Computed properties of TiNb3Ru (R3m)

TiNb3Ru was modelled from Ti4Ru (R-3m; itself a constructed crystal) by replacing 75% of the Ti by Nb in an ordered pattern.

Method
The geometry is from r2SCAN (our DFT code, 500 eV cutoff) under symmetry constraints. Values from the hybrid HSE06 (our DFT code), PBEsol (our DFT code) and the machine-learned potential PET-OMat-S follow a separate relaxation.

Computing times, on virtual CPUs of a shared AMD EPYC server
Method | k-points | One run
r2SCAN (our DFT code) | 10×10×10 | 71 s on 1 CPU
PBEsol (our DFT code) | 10×10×10 | 41 s on 1 CPU
SCAN (VASP) | 10×10×10 | not given
MS0 (VASP) | 10×10×10 | not given
HSE06 (our DFT code) | 8×8×8 | 57 s on 4 CPUs
PET-OMat-S | n/a | under 1 s on 1 CPU
One run is the wall time to compute the 5-atom cell from scratch, at fixed geometry with those k-points, plus any analysis of its bands, orbitals and charges, which differs between methods.

HSE06 tends to make a metal's bands too wide and its moments too large, so a GGA is often nearer to measurement. The density of states is a broadened average over interpolated bands, and can be 20% or more from the value at the Fermi level itself.

Structure
{"space_group": "R3m (No. 160, hexagonal axes)", "abc_angstrom": [4.572, 4.572, 13.791], "angles": [90, 90, 120], "sites": [["Ti", "3a", 0, 0, 0.8087], ["Nb", "3a", 0, 0, 0.1962], ["Nb", "3a", 0, 0, 0.5985], ["Nb", "3a", 0, 0, 0.3947], ["Ru", "3a", 0, 0, 0.0019]]}

Properties
Property | r2SCAN | HSE06 | PBEsol | PET-OMat-S
Formation energy (eV/atom) | −0.211 | −0.242 | −0.192 | −0.173
Volume per atom (Å³) | 16.64 | 16.45 | 16.21 | 16.95
Bulk modulus (GPa) | n/a | 198 | 197 | 178
Density of states within 0.4 eV of E_F (states/eV per atom) | 0.90 | 0.76 | 0.90 | n/a
Shear modulus (GPa) | n/a | n/a | 55 | 50
Debye temperature from elasticity (K) | n/a | n/a | 331 | 319

It has no band gap in r2SCAN, and the states at the Fermi level are mainly Nb d and Ti d. It has none in HSE06 either.

Stability
At 0 K, r2SCAN finds no imaginary vibration at the zone centre. Its r2SCAN energy of mixing from Ti4Ru and Nb4Ru in the R-3m structure is +34 meV/atom.